Relaxed point defects in Sn2Sb2Te4S (P-3m1)

Each is one defect in a periodic cell, named by the atoms that it adds and removes. Nearby atoms may have rearranged, and its site needn't be the most stable one. Unless it was free, the lattice is the bulk crystal's, which may come from another functional.

One S vacancy (S6Sb14Sn14Te28, charge +2), relaxed in r2SCAN+rVV10:
62
Lattice="8.5758 7.4269 0 -2.144 11.1404 0 0 0 17.2812" pbc="T T T"
S -0.002 7.394 -0.002
S 2.195 11.134 0.015
S 6.437 11.189 -0.001
S 4.279 14.821 -0.002
Sn -0.015 2.483 1.522
Sn 2.15 6.183 1.522
Sn 6.442 6.155 1.529
Sn 0.007 9.882 1.538
Sn 4.275 9.891 1.545
Sn 2.152 13.59 1.557
Sn 6.445 13.593 1.554
Te 0.01 4.83 3.344
Te 4.382 5.016 3.332
Te 2.049 8.714 3.343
Te 6.433 16.087 3.446
Te 6.426 8.659 3.455
Te -0.001 12.377 3.454
Te 4.287 12.372 3.474
Sb -2.137 11.134 5.379
Sb 2.155 11.149 5.422
Sb 6.426 11.118 5.423
Sb 2.146 3.675 5.53
Sb -0.019 7.44 5.517
Sb 4.327 7.414 5.493
Sb 4.304 14.837 5.454
Te 0.075 2.446 7.135
Te 6.452 6.212 7.125
Te 0.023 9.857 7.124
Te 4.328 9.891 7.119
Te 2.184 6.185 7.165
Te 2.182 13.589 7.157
Te 6.459 13.615 7.154
Te -0.026 4.958 10.124
Te 4.249 4.981 10.112
Te -0.024 12.36 10.148
Te 4.25 12.387 10.112
Te 6.358 16.119 10.146
Te 2.099 8.68 10.158
Te 6.401 8.713 10.151
Sb 4.279 14.886 11.737
Sb 2.124 3.724 11.809
Sb 6.447 11.123 11.763
Sb 2.093 11.151 11.787
Sb 4.273 7.419 11.855
Sb 8.56 7.433 11.902
Sb 0.004 7.45 11.859
Te 0 2.491 13.832
Te 2.145 6.198 13.807
Te 6.433 6.197 13.818
Te 0 9.915 13.812
Te 4.38 9.859 13.929
Te 2.046 13.563 13.948
Te 6.421 13.742 13.939
Sn -0.02 4.968 15.725
Sn 4.265 4.966 15.728
Sn 2.148 8.663 15.722
Sn 6.422 8.679 15.724
Sn -0.006 12.41 15.757
Sn 4.277 12.388 15.755
Sn 6.425 16.083 15.768
S 2.178 3.747 17.273
S 4.219 7.455 17.265

One Te vacancy (S7Sb14Sn14Te27, charge +2), loosely relaxed in r2SCAN+rVV10:
62
Lattice="8.5758 7.4269 0 -2.144 11.1404 0 0 0 17.2812" pbc="T T T"
S 2.237 3.63 0.041
S 0.016 7.316 0.021
S 4.354 7.383 0.022
S 6.448 11.351 0.039
S 8.401 7.357 0.056
S 2.081 11.115 0.066
Sn 2.105 6.213 1.531
Sn 6.427 6.257 1.479
Sn 0.065 9.93 1.546
Sn 2.064 13.584 1.467
Sn 6.507 13.627 1.475
Sn 0.006 2.464 1.592
Sn 4.272 9.839 1.551
Te 0.003 4.965 3.445
Te 6.412 8.639 3.44
Te 0.009 12.346 3.412
Te 2.142 8.641 3.462
Te 4.203 4.835 3.625
Te 4.348 12.344 3.571
Te 6.396 16.178 3.641
Sb 6.346 11.183 5.324
Sb 2.262 3.768 5.42
Sb 0.014 7.361 5.541
Sb 4.309 7.471 5.509
Sb 2.092 11.12 5.511
Sb 6.441 18.413 5.459
Sb 4.303 14.836 5.618
Te 4.294 9.923 7.146
Te 2.226 6.165 7.175
Te 6.476 6.178 7.214
Te 0.013 9.849 7.189
Te 6.481 13.538 7.195
Te 2.138 13.601 7.211
Te -0.029 4.917 10.098
Te 4.255 4.975 10.124
Te 2.119 8.68 10.102
Te 6.427 8.709 10.095
Te -0.078 12.409 10.1
Te 4.261 12.397 10.132
Te 6.412 16.092 10.118
Sb 4.289 14.869 11.735
Sb 2.137 3.723 11.798
Sb 0.027 7.448 11.767
Sb 4.281 7.464 11.811
Sb 8.566 7.473 11.796
Sb 2.117 11.152 11.801
Sb 6.453 11.163 11.79
Te 0.012 2.464 13.811
Te 2.17 6.2 13.814
Te 0.017 9.884 13.802
Te 4.274 9.929 13.813
Te 2.143 13.616 13.824
Te 6.434 13.621 13.834
Te 6.435 6.221 13.852
Sn 2.154 8.703 15.632
Sn 0.045 12.421 15.636
Sn -0.03 4.995 15.668
Sn 4.301 4.964 15.7
Sn 6.431 8.653 15.675
Sn 4.334 12.443 15.712
Sn 6.389 16.11 15.687
S 4.323 14.874 17.244

One Te vacancy (S7Sb14Sn14Te27, charge -2), loosely relaxed in r2SCAN+rVV10:
62
Lattice="8.5758 7.4269 0 -2.144 11.1404 0 0 0 17.2812" pbc="T T T"
S 2.617 10.656 0.12
S 4.426 15.408 0.057
Sn 2.189 13.536 1.513
Sn 2.096 6.085 1.578
Sn 0.061 9.722 1.615
Sn 4.517 9.749 1.645
Sn 6.387 13.707 1.606
Sn -0.042 2.433 1.664
Sn 6.434 6.264 1.679
Te 4.283 12.361 3.229
Te 4.345 4.878 3.293
Te 0.114 12.4 3.279
Te -0.065 4.922 3.389
Te 2.154 8.58 3.438
Te 6.44 16.089 3.393
Te 7.117 8.514 4.235
Sb 1.991 3.424 5.37
Sb 2.113 10.964 5.493
Sb 4.319 7.268 5.629
Sb -0.002 7.459 5.553
Sb 6.438 11.084 5.612
Sb 4.269 14.881 5.593
Sb -0.119 1.825 6.666
Te -0.013 9.932 7.037
Te 2.113 6.123 7.137
Te 2.063 13.488 7.064
Te 4.3 9.817 7.189
Te 6.435 13.735 7.248
Te 6.364 6.038 7.274
Te 2.093 8.658 10.044
Te -0.086 12.385 10.025
Te 4.264 12.409 10.038
Te 6.39 16.145 10.046
Te -0.036 4.92 10.066
Te 4.199 4.924 10.067
Te 6.384 8.662 10.059
Sb -0.034 7.431 11.725
Sb 4.221 7.38 11.685
Sb -2.125 11.131 11.726
Sb 6.352 11.205 11.743
Sb 2.147 3.701 11.803
Sb 2.089 11.15 11.808
Sb 4.269 14.827 11.838
Te 2.112 6.12 13.732
Te 0.039 9.945 13.692
Te 4.286 9.965 13.744
Te 2.167 13.582 13.691
Te 6.381 13.622 13.706
Te 0 2.457 13.849
Te 6.367 6.156 13.751
Sn -0.041 4.939 15.698
Sn 4.294 4.993 15.677
Sn 2.188 8.577 15.721
Sn 6.407 8.622 15.684
Sn -0.121 12.42 15.69
Sn 6.413 16.209 15.698
Sn 4.332 12.191 15.76
S 4.218 7.324 17.097
S 6.352 10.998 17.117
S -2.084 11.17 17.062
S 1.812 3.744 17.245
S 0.099 7.543 17.209

One Sb vacancy (S7Sb13Sn14Te28, charge -3), relaxed in r2SCAN+rVV10:
62
Lattice="8.5758 7.4269 0 -2.144 11.1404 0 0 0 17.2812" pbc="T T T"
Sn -0.012 2.461 1.613
Sn 2.159 6.176 1.588
Sn 6.435 6.178 1.618
Sn 0.001 9.895 1.624
Sn 2.065 13.517 1.646
Sn 4.402 9.875 1.67
Sn 6.39 13.705 1.668
Te -0.001 4.93 3.439
Te 4.3 4.935 3.433
Te 2.149 8.638 3.447
Te 4.286 12.363 3.391
Te 6.479 8.642 3.457
Te -0.025 12.342 3.457
Te 6.411 16.116 3.469
Sb 2.047 3.653 5.529
Sb 4.376 7.326 5.548
Sb 2.093 11.078 5.522
Sb 6.521 11.106 5.536
Sb 0.031 7.53 5.552
Sb 4.295 14.931 5.55
Te 0.008 2.415 7.061
Te 6.482 6.163 7.118
Te 0.019 9.92 7.099
Te 4.352 9.862 7.145
Te 2.201 6.179 7.155
Te 2.128 13.563 7.15
Te 6.466 13.636 7.168
Te -0.021 4.987 10.112
Te 4.245 4.96 10.109
Te 2.12 8.671 10.11
Te 6.397 8.669 10.09
Te -0.04 12.404 10.102
Te 4.258 12.398 10.103
Te 6.405 16.124 10.089
Sb -0.005 0.019 11.802
Sb 2.145 3.752 11.81
Sb 0.002 7.439 11.797
Sb 4.274 7.445 11.804
Sb 2.128 11.163 11.813
Sb 6.42 11.156 11.83
Sb 4.286 14.872 11.816
Te -0.017 2.495 13.782
Te 2.144 6.194 13.808
Te 6.44 6.173 13.773
Te 0.029 9.931 13.77
Te 4.308 9.921 13.788
Te 2.167 13.613 13.777
Te 6.424 13.611 13.784
Sn 4.293 4.966 15.739
Sn 6.433 8.685 15.723
Sn -0.003 12.381 15.738
Sn 6.426 16.107 15.733
Sn -0.013 4.956 15.761
Sn 2.126 8.681 15.757
Sn 4.282 12.399 15.769
S 2.12 3.758 17.223
S 4.26 7.366 17.217
S 0.047 7.451 17.21
S -2.103 11.104 17.234
S 6.423 11.054 17.208
S 2.055 11.17 17.214
S 4.374 14.902 17.201

One Sn vacancy (S7Sb14Sn13Te28, charge -2), relaxed in r2SCAN+rVV10:
62
Lattice="8.5758 7.4269 0 -2.144 11.1404 0 0 0 17.2812" pbc="T T T"
S -0.002 7.438 0
S 2.137 11.13 0.014
S 4.302 14.853 0.026
Sn 2.105 6.132 1.6
Sn 6.469 6.197 1.599
Sn -0.017 9.934 1.582
Sn 4.316 9.874 1.576
Sn 2.131 13.612 1.58
Sn 6.446 13.579 1.592
Te 6.465 8.693 3.45
Te -0.066 12.408 3.45
Te 0.003 4.88 3.456
Te 4.287 4.937 3.452
Te 2.133 8.649 3.452
Te 4.29 12.376 3.452
Te 6.422 16.088 3.461
Sb 0.049 7.274 5.398
Sb 4.393 7.51 5.371
Sb 2.012 11.16 5.357
Sb 2.149 3.726 5.508
Sb -2.118 11.122 5.461
Sb 6.406 11.113 5.47
Sb 4.288 14.838 5.482
Te 6.462 6.17 7.143
Te 0.034 9.88 7.108
Te 4.313 9.891 7.122
Te 2.179 13.594 7.15
Te 6.466 13.599 7.147
Te 0.016 2.453 7.152
Te 2.195 6.176 7.156
Te -0.037 4.98 10.116
Te 4.248 4.975 10.124
Te 2.108 8.701 10.112
Te 6.396 8.666 10.125
Te -0.024 12.412 10.116
Te 4.265 12.403 10.138
Te 6.396 16.121 10.134
Sb 2.161 3.72 11.823
Sb -0.002 7.441 11.82
Sb 8.55 7.436 11.85
Sb 4.292 7.454 11.816
Sb 2.115 11.168 11.828
Sb 6.434 11.182 11.817
Sb 4.275 14.868 11.848
Te 0.008 2.487 13.842
Te 2.131 6.199 13.833
Te 6.458 6.235 13.793
Te 0.015 9.927 13.814
Te 4.301 9.904 13.828
Te 2.12 13.641 13.795
Te 6.451 13.595 13.792
Sn 2.147 8.672 15.744
Sn -0.015 4.941 15.779
Sn 4.226 4.93 15.766
Sn 6.438 8.697 15.77
Sn -0.028 12.403 15.781
Sn 4.349 12.377 15.762
Sn 6.428 16.169 15.766
S 2.258 3.759 17.243
S -2.113 11.022 17.239
S 6.319 11.216 17.24
S 4.261 7.447 17.279

One interstitial S atom (S8Sb14Sn14Te28, charge -2), loosely relaxed in r2SCAN+rVV10:
64
Lattice="8.5758 7.4269 0 -2.144 11.1404 0 0 0 17.2812" pbc="T T T"
S 7.967 7.193 0.043
S 4.301 14.863 0.001
S 0.089 7.489 0.054
S 0.026 12.058 0.462
Sn 2.098 13.331 1.488
Sn 0.143 2.221 1.562
Sn 6.247 6.012 1.637
Sn 2.082 6.206 1.63
Sn 4.471 9.871 1.601
Sn 6.438 13.553 1.673
Sn -0.095 9.777 1.815
Te -0.005 4.906 3.504
Te 2.21 8.735 3.544
Te 4.298 12.309 3.507
Te 6.483 8.522 3.624
Te 6.276 16.024 3.601
Te 4.129 4.808 3.658
Te -0.058 12.354 3.76
Sb -0.005 7.33 5.492
Sb 4.282 7.286 5.465
Sb 6.418 11.024 5.495
Sb 2.14 3.644 5.649
Sb 2.121 11.056 5.616
Sb 4.238 14.789 5.588
Sb 6.393 18.511 5.628
Te 2.134 6.21 7.239
Te 0.053 9.815 7.235
Te 4.336 9.833 7.171
Te 6.464 13.56 7.185
Te -0.045 2.397 7.287
Te 6.411 6.085 7.28
Te 2.109 13.574 7.321
Te 4.256 5.048 10.049
Te 4.232 12.474 10.012
Te 6.482 16.226 9.995
Te -0.016 5.041 10.053
Te 6.4 8.739 10.117
Te 2.189 8.795 10.05
Te -0.061 12.464 10.123
Sb 2.176 3.8 11.749
Sb 0 7.52 11.705
Sb 4.348 14.899 11.682
Sb -0.007 0.077 11.798
Sb 4.277 7.516 11.767
Sb 2.157 11.214 11.773
Sb 6.418 11.251 11.75
Te 6.51 13.767 13.591
Te -0.099 2.613 13.742
Te 4.291 9.987 13.709
Te 2.339 13.748 13.675
Te 6.426 6.244 13.768
Te 2.156 6.292 13.764
Te 0.013 9.977 13.783
Sn 0.062 12.591 15.234
Sn 4.186 5.032 15.694
Sn 6.344 8.603 15.709
Sn 2.185 8.718 15.74
Sn 4.559 12.364 15.701
Sn 0.01 5.113 15.753
Sn 6.27 16.127 15.75
S 2.037 4.123 17.203
S 2.847 11.071 17.21
S 6.542 11.218 17.247
S 4.198 7.428 17.251

One interstitial Te atom (S7Sb14Sn14Te29, charge -2), relaxed in r2SCAN+rVV10:
64
Lattice="8.5758 7.4269 0 -2.144 11.1404 0 0 0 17.2812" pbc="T T T"
S 2.031 3.687 0.113
S 4.17 6.813 0.187
S 6.556 11.518 0.168
Sn 1.545 9.306 0.656
Te -1.014 10.471 0.674
Sn 6.501 6.285 1.376
Sn -0.17 2.474 1.505
Sn 6.512 13.739 1.632
Sn 2.144 5.951 1.756
Sn 2.043 13.69 1.775
Sn 4.32 9.852 2.319
Te -0.09 4.892 3.643
Te 0.052 12.385 3.641
Te 4.269 12.424 3.572
Te 4.315 5.043 3.679
Te 2.115 8.596 3.748
Te 6.478 8.559 3.664
Te 6.462 16.113 3.813
Sb 2.209 3.625 5.509
Sb -0.063 7.342 5.646
Sb 6.475 11.06 5.643
Sb 2.142 11.223 5.633
Sb 4.41 14.957 5.615
Sb 4.175 7.416 5.711
Sb -2.062 11.054 5.693
Te 0.027 2.488 7.309
Te 2.171 6.137 7.337
Te 0.064 9.854 7.323
Te 4.312 9.924 7.341
Te 6.435 13.535 7.329
Te 2.134 13.61 7.321
Te 6.537 6.159 7.353
Te 2.147 8.648 10.035
Te 6.386 8.682 10.033
Te -0.105 12.385 10.02
Te 6.411 16.062 10.041
Te 4.269 4.946 10.075
Te 0.005 5.006 10.052
Te 4.269 12.445 10.067
Sb 4.287 7.364 11.734
Sb -0.035 7.494 11.708
Sb 8.497 7.502 11.681
Sb 2.252 11.139 11.688
Sb 6.469 11.19 11.695
Sb 2.004 3.58 11.77
Sb 4.24 14.974 11.855
Te -0.067 2.407 13.596
Te 4.322 9.959 13.629
Te 2.174 6.126 13.748
Te -0.021 9.99 13.688
Te 2.142 13.542 13.686
Te 6.524 13.63 13.692
Te 6.411 6.22 13.788
Sn 2.107 8.683 15.056
Sn 4.367 4.898 15.593
Sn 4.292 12.601 15.617
Sn -0.059 4.858 15.692
Sn 6.53 16.003 15.715
Sn -0.007 12.429 15.823
Sn 4.989 9.282 16.723
S 7.212 8.23 16.907
S -0.114 7.088 17.13
S 2.234 11.787 17.155
S 4.437 14.881 17.195

One interstitial Sb atom (S7Sb15Sn14Te28, charge +3), loosely relaxed in r2SCAN+rVV10:
64
Lattice="8.5758 7.4269 0 -2.144 11.1404 0 0 0 17.2812" pbc="T T T"
S 2.202 3.709 0.026
S -0.044 7.4 0.04
S 4.294 7.429 0.01
Sn 0.018 2.457 1.533
Sn 6.447 6.172 1.511
Sn -0.002 9.875 1.523
Sn 4.209 9.867 1.503
Sn 6.482 13.568 1.504
Sn 2.167 13.656 1.499
Sn 2.141 6.168 1.564
Te -0.015 4.929 3.415
Te 4.309 4.948 3.417
Te 2.143 8.668 3.413
Te 6.405 8.672 3.371
Te 4.286 12.347 3.45
Te 0.032 12.375 3.382
Te 6.441 16.056 3.376
Sb -2.119 11.137 5.087
Sb 2.273 3.735 5.376
Sb -0.031 7.279 5.407
Sb 4.221 7.49 5.396
Sb 6.372 11.113 5.4
Sb 2.218 11.174 5.412
Sb 4.313 14.755 5.37
Te 0.078 2.499 7.003
Te 6.444 6.144 6.99
Te 0.042 9.845 7.016
Te 2.186 6.172 7.104
Te 4.305 9.895 7.143
Te 2.206 13.606 7.127
Te 6.457 13.562 7.115
Sb -2.141 11.139 8.64
Te 2.131 8.677 10.132
Te -0.025 5.01 10.163
Te 4.228 4.963 10.151
Te 4.247 12.4 10.174
Te 6.393 8.727 10.257
Te -0.009 12.427 10.287
Te 6.356 16.078 10.277
Sb 2.118 3.812 11.908
Sb 4.219 7.394 11.863
Sb 0.064 7.456 11.878
Sb 2.21 11.077 11.882
Sb 6.462 11.289 11.872
Sb 4.156 14.832 11.903
Sb 8.552 7.431 12.194
Te 2.149 6.226 13.827
Te -0.01 2.519 13.902
Te 6.403 6.197 13.898
Te 0.029 9.898 13.907
Te 4.29 9.902 13.866
Te 2.126 13.625 13.86
Te 6.448 13.643 13.861
Sn 4.292 12.398 15.713
Sn 6.415 16.11 15.748
Sn 4.266 4.909 15.781
Sn -0.05 4.999 15.773
Sn 2.221 8.7 15.776
Sn 6.432 8.692 15.755
Sn -0.02 12.392 15.77
S 6.479 11.179 17.237
S 0.005 0.004 17.279
S 2.14 11.144 17.268
S 4.233 14.864 17.251

One interstitial Sn atom (S7Sb14Sn15Te28, charge +4), loosely relaxed in r2SCAN+rVV10:
64
Lattice="8.5758 7.4269 0 -2.144 11.1404 0 0 0 17.2812" pbc="T T T"
S 2.019 3.809 0.037
S -0.066 7.411 0.008
S 8.474 7.393 0.029
S 4.385 14.718 0.04
S 4.184 7.434 0.058
S 2.222 11.085 0.088
S 6.409 11.128 0.058
Sn 2.228 6.135 1.448
Sn 4.289 9.902 1.397
Sn 6.522 13.642 1.373
Sn 6.46 6.228 1.469
Sn -0.015 2.518 1.568
Sn -0.014 9.954 1.561
Sn 2.197 13.565 1.577
Te 2.122 8.585 3.43
Te 4.413 12.394 3.432
Te 4.246 4.931 3.468
Te -0.019 4.953 3.506
Te 6.367 8.605 3.471
Te -0.047 12.387 3.527
Te 6.361 16.038 3.473
Sb 2.815 10.767 5.109
Sb 8.289 7.284 5.312
Sb 2.14 4.041 5.374
Sb 6.642 11.083 5.44
Sb 4.296 7.308 5.528
Sb -0.078 7.47 5.511
Sb 4.279 14.798 5.544
Sn 0.603 12.007 6.443
Te 0.141 2.369 7.141
Te 6.385 6.158 7.198
Te 2.099 6.293 7.214
Te 4.454 9.805 7.183
Te 6.443 13.533 7.162
Te -0.447 9.601 7.461
Te 2.182 14.067 7.517
Te -0.049 4.975 10.118
Te 2.105 8.703 10.125
Te 6.377 8.71 10.127
Te 4.231 12.383 10.115
Te 4.229 5.03 10.164
Te -0.054 12.381 10.155
Te 6.316 16.091 10.174
Sb 2.134 3.773 11.771
Sb -0.018 7.46 11.777
Sb 4.291 7.548 11.809
Sb 8.556 7.457 11.812
Sb 2.144 11.161 11.798
Sb 6.411 11.212 11.783
Sb 4.252 14.852 11.822
Te -0.013 2.483 13.846
Te 2.138 6.207 13.838
Te 6.395 6.196 13.835
Te -0.022 9.944 13.825
Te 4.276 9.914 13.819
Te 6.409 13.654 13.789
Te 2.096 13.612 13.869
Sn 0.014 5.004 15.647
Sn 4.276 4.982 15.63
Sn 6.463 8.705 15.645
Sn 2.15 8.73 15.652
Sn -0.031 12.433 15.661
Sn 4.305 12.466 15.653
Sn 6.43 16.148 15.662

One interstitial Sn atom (S7Sb14Sn15Te28, charge +2), loosely relaxed in r2SCAN+rVV10:
64
Lattice="8.5758 7.4269 0 -2.144 11.1404 0 0 0 17.2812" pbc="T T T"
S 2.181 3.724 0.021
S -0.023 7.41 0.032
S 4.294 7.418 0.008
Sn 0.016 2.456 1.528
Sn 6.443 6.173 1.514
Sn -0.002 9.882 1.529
Sn 4.227 9.874 1.503
Sn 2.169 13.646 1.508
Sn 6.465 13.567 1.504
Sn 2.144 6.175 1.556
Te -0.011 4.926 3.407
Te 4.305 4.951 3.411
Te 2.138 8.671 3.409
Te 6.401 8.667 3.378
Te 4.289 12.349 3.414
Te 0.022 12.374 3.389
Te 6.441 16.058 3.386
Sb -2.129 11.129 5.115
Sb 2.235 3.734 5.387
Sb -0.013 7.305 5.405
Sb 4.23 7.464 5.4
Sb 6.393 11.134 5.4
Sb 2.219 11.152 5.405
Sb 4.287 14.764 5.377
Te 0.063 2.536 7.01
Te 6.411 6.124 6.993
Te 0.076 9.835 7.005
Te 2.183 6.171 7.11
Te 4.322 9.891 7.137
Te 2.185 13.594 7.122
Te 6.459 13.581 7.111
Sn -2.141 11.139 8.64
Te 2.114 8.682 10.142
Te -0.025 4.992 10.165
Te 4.247 4.977 10.157
Te 4.25 12.403 10.168
Te 6.361 8.738 10.269
Te 0.025 12.445 10.286
Te 6.373 16.036 10.272
Sb 2.143 3.803 11.899
Sb 0.046 7.434 11.88
Sb 4.216 7.418 11.869
Sb 2.203 11.104 11.876
Sb 6.445 11.264 11.874
Sb 4.193 14.832 11.893
Sb 8.56 7.436 12.163
Te -0.007 2.514 13.893
Te 2.149 6.223 13.861
Te 6.411 6.198 13.887
Te 0.034 9.906 13.901
Te 4.294 9.9 13.869
Te 2.126 13.62 13.866
Te 6.446 13.645 13.87
Sn 6.433 8.686 15.749
Sn 4.288 12.392 15.721
Sn 4.264 4.918 15.772
Sn -0.033 4.999 15.773
Sn 2.202 8.692 15.776
Sn -0.015 12.393 15.767
Sn 6.417 16.112 15.752
S 6.457 11.169 17.245
S 0.004 0.004 17.279
S 2.141 11.154 17.27
S 4.254 14.849 17.257

One interstitial Sn atom (S7Sb14Sn15Te28, charge +3, atomic moments summing to 0.6 μB), loosely relaxed in r2SCAN+rVV10:
64
Lattice="8.5758 7.4269 0 -2.144 11.1404 0 0 0 17.2812" pbc="T T T"
S 2.037 3.81 0.022
S 4.186 7.441 0.049
S 8.469 7.4 0.023
S 6.372 11.178 0.041
S 4.422 14.757 0.006
S 2.222 11.09 0.079
Sn 4.297 9.897 1.411
Sn 6.518 13.64 1.377
Sn 2.221 6.13 1.459
Sn 6.47 6.213 1.476
Sn -0.008 9.965 1.541
Sn 0.018 2.508 1.556
Sn 2.187 13.552 1.569
Te 2.129 8.6 3.419
Te -0.016 12.387 3.403
Te 4.407 12.398 3.414
Te -0.004 4.936 3.514
Te 4.249 4.927 3.466
Te 6.395 8.602 3.466
Te 6.386 16.057 3.471
Sb 2.765 10.801 5.107
Sb 8.337 7.291 5.306
Sb 2.161 3.99 5.401
Sb 4.312 7.316 5.488
Sb -0.056 7.45 5.517
Sb 6.618 11.078 5.463
Sb 4.294 14.797 5.541
Sn 0.551 12.016 6.495
Te 6.454 13.523 7.146
Te 0.065 2.43 7.165
Te 6.414 6.17 7.156
Te 2.137 6.26 7.186
Te 4.425 9.821 7.161
Te -0.397 9.516 7.499
Te 2.272 14.051 7.523
Te -0.05 4.986 10.135
Te 2.09 8.698 10.13
Te 6.36 8.699 10.134
Te -0.064 12.389 10.141
Te 4.238 12.407 10.123
Te 4.228 5.06 10.19
Te 6.287 16.076 10.193
Sb 2.135 3.783 11.792
Sb -0.035 7.456 11.799
Sb 4.274 7.535 11.835
Sb 8.545 7.452 11.808
Sb 2.125 11.163 11.787
Sb 6.394 11.203 11.784
Sb 4.235 14.873 11.862
Te -0.023 2.471 13.842
Te 2.135 6.203 13.848
Te 6.393 6.218 13.848
Te -0.015 9.948 13.816
Te 4.262 9.933 13.832
Te 6.405 13.651 13.798
Te 2.076 13.617 13.877
Sn 4.282 4.969 15.645
Sn 0.002 4.992 15.651
Sn 2.145 8.725 15.662
Sn 6.439 8.721 15.663
Sn -0.045 12.43 15.66
Sn 4.302 12.451 15.665
Sn 6.427 16.138 15.664
S -0.067 7.373 17.26

S in place of one Sb atom (S8Sb13Sn14Te28, charge +1), relaxed in r2SCAN+rVV10:
63
Lattice="8.5758 7.4269 0 -2.144 11.1404 0 0 0 17.2812" pbc="T T T"
S 1.919 11.189 0.013
S 6.45 11.564 0.036
Sn -0.013 9.912 1.503
Sn 0.02 2.461 1.598
Sn 2.105 6.085 1.573
Sn 6.397 6.131 1.581
Sn 4.302 9.744 1.615
Sn 2.003 13.479 1.611
Sn 6.368 13.611 1.652
Te 0.028 4.981 3.428
Te 4.308 4.967 3.425
Te 2.139 8.683 3.441
Te 6.413 8.704 3.379
Te -0.078 12.36 3.437
Te 4.305 12.387 3.404
Te 6.36 16.127 3.599
Sb 4.221 7.348 5.363
Sb 4.22 14.611 5.425
S 6.007 17.886 5.423
Sb 2.049 3.573 5.498
Sb 0.018 7.43 5.628
Sb 2.144 11.007 5.585
Sb 6.539 11.012 5.55
Te 6.452 6.142 7.006
Te 0.047 2.381 7.136
Te 2.23 6.159 7.161
Te 4.399 9.885 7.163
Te 2.116 13.587 7.204
Te 6.466 13.615 7.194
Te 0.23 9.832 7.299
Te -0.001 5.034 10.075
Te 4.333 5.084 10.06
Te 2.179 8.737 10.112
Te 6.428 8.736 10.108
Te -0.012 12.426 10.099
Te 4.272 12.457 10.109
Te 6.457 16.165 10.094
Sb 2.11 3.747 11.762
Sb 0.033 7.446 11.756
Sb 4.295 7.452 11.813
Sb 8.555 7.469 11.8
Sb 2.12 11.168 11.823
Sb 6.434 11.166 11.834
Sb 4.276 14.859 11.763
Te 0.049 2.584 13.749
Te 2.194 6.25 13.789
Te 0.06 9.96 13.802
Te 4.371 10.002 13.84
Te 2.167 13.691 13.788
Te 6.424 13.672 13.814
Te 6.48 6.297 13.876
Sn 4.264 4.924 15.724
Sn -0.024 5.016 15.712
Sn 2.096 8.66 15.689
Sn 6.414 8.651 15.703
Sn -0.023 12.35 15.702
Sn 4.303 12.46 15.714
Sn 6.416 16.101 15.738
S 0.096 7.526 17.215
S 4.37 15.015 17.25
S 2.164 3.777 17.273
S 4.429 7.426 17.274
S -2.024 11.148 17.257

Te in place of one Sn atom (S7Sb14Sn13Te29, charge +2), relaxed in r2SCAN+rVV10:
63
Lattice="8.5758 7.4269 0 -2.144 11.1404 0 0 0 17.2812" pbc="T T T"
S -0.002 0.009 0.032
S 2.088 3.707 0.049
S -0.042 7.443 0.01
S 4.281 7.426 0.01
S 6.505 11.114 0.036
Sn 6.417 6.148 1.525
Sn 2.18 6.201 1.535
Sn 0.009 9.849 1.537
Sn 4.254 9.898 1.54
Sn 2.163 13.603 1.541
Sn 6.423 13.611 1.53
Te 0.005 2.438 1.678
Te 6.446 8.66 3.422
Te -0.004 12.377 3.427
Te -0.01 4.936 3.453
Te 4.28 4.96 3.475
Te 2.143 8.664 3.461
Te 4.27 12.367 3.477
Te 6.432 16.076 3.457
Sb 4.291 14.835 5.435
Sb 2.157 3.696 5.467
Sb 4.264 7.373 5.5
Sb -0.039 7.457 5.47
Sb 2.199 11.124 5.485
Sb 6.441 11.142 5.492
Sb 6.421 18.549 5.493
Te 2.178 6.175 7.142
Te 6.466 6.171 7.149
Te 2.178 13.604 7.146
Te 0.031 2.459 7.167
Te 0.028 9.884 7.161
Te 4.295 9.906 7.168
Te 6.463 13.601 7.153
Te -0.019 4.976 10.128
Te 4.252 4.976 10.129
Te 2.104 8.681 10.135
Te 6.387 8.691 10.118
Te -0.035 12.397 10.125
Te 4.263 12.408 10.118
Te 6.391 16.112 10.125
Sb -0.002 0.014 11.783
Sb 2.128 3.734 11.799
Sb -0.013 7.449 11.815
Sb 4.268 7.427 11.823
Sb 2.156 11.148 11.79
Sb 6.431 11.14 11.795
Sb 4.285 14.866 11.814
Te -0.005 2.492 13.822
Te 2.153 6.198 13.819
Te 6.413 6.195 13.849
Te 0.005 9.92 13.811
Te 4.297 9.919 13.824
Te 6.432 13.649 13.836
Te 2.166 13.613 13.856
Sn -0.009 4.944 15.711
Sn 4.285 4.962 15.682
Sn 2.138 8.683 15.676
Sn 6.442 8.679 15.706
Sn -0.01 12.39 15.703
Sn 4.275 12.386 15.693
Sn 6.441 16.102 15.692
S 2.149 11.169 17.268
S 4.311 14.858 17.253
